Hexagonal La2PtSb2 from first principles

La2PtSb2 was derived from La2PtAs2 (P63/mmc; itself a constructed crystal) by replacing As by Sb.

Method
We optimised the atoms and lattice with plane-wave r2SCAN in VASP, keeping the symmetry. For comparison we relaxed it with PBEsol (VASP) and the machine-learned potential SevenNet-l3i5.

Computing times, on virtual CPUs of a shared Intel Xeon server
Method | k-points | One run
r2SCAN (VASP) | 8×8×2 | 2.9 min on 4 CPUs
PBEsol (VASP) | 8×8×2 | 5.4 min on 1 CPU
MS0 (VASP) | 8×8×2 | 4.1 min on 2 CPUs
HSE06 (VASP) | 8×8×2 | 13 min on 16 CPUs
SevenNet-l3i5 | n/a | under 1 s on 1 CPU
One run is the wall time to compute the 10-atom cell from scratch, at fixed geometry with those k-points, plus any analysis of its bands, orbitals and charges, which differs between methods. HSE06 (VASP) takes its exact exchange from every second k-point along each axis.

The density of states is a broadened average over interpolated bands, and can be 20% or more from the value at the Fermi level itself. A review of the runs doubts the density of states, as the average over energy may be far from the value at the Fermi level itself, and can even change the other way.

Structure
data_La2PtSb2
_symmetry_space_group_name_H-M 'P63/mmc'
_symmetry_Int_Tables_number 194
_cell_length_a 4.604
_cell_length_b 4.604
_cell_length_c 15.997
_cell_angle_alpha 90
_cell_angle_beta 90
_cell_angle_gamma 120
loop_
_atom_site_label
_atom_site_fract_x
_atom_site_fract_y
_atom_site_fract_z
Sb1 0 0 0
Sb2 0.3333 0.6667 0.25
La1 0.6667 0.3333 0.1203
Pt1 0 0 0.25

Stability
At 0 K, SevenNet-l3i5 finds it unstable, with imaginary vibration at the zone centre (down to 42i cm⁻¹).

Properties
Property | Method and value
Formation energy (eV/atom) | r2SCAN gives −1.421, PBEsol gives −1.200, SevenNet-l3i5 gives −1.226
Volume per atom (Å³) | r2SCAN gives 29.37, PBEsol gives 28.23, SevenNet-l3i5 gives 29.76
Bulk modulus (GPa) | SevenNet-l3i5 gives 66
Density of states at E_F (states/eV per atom) | r2SCAN gives 0.14, PBEsol gives 0.18

It has no band gap in r2SCAN. It has none in HSE06 either. PBEsol in the program GPAW has no result, as it didn't converge within the allowed steps.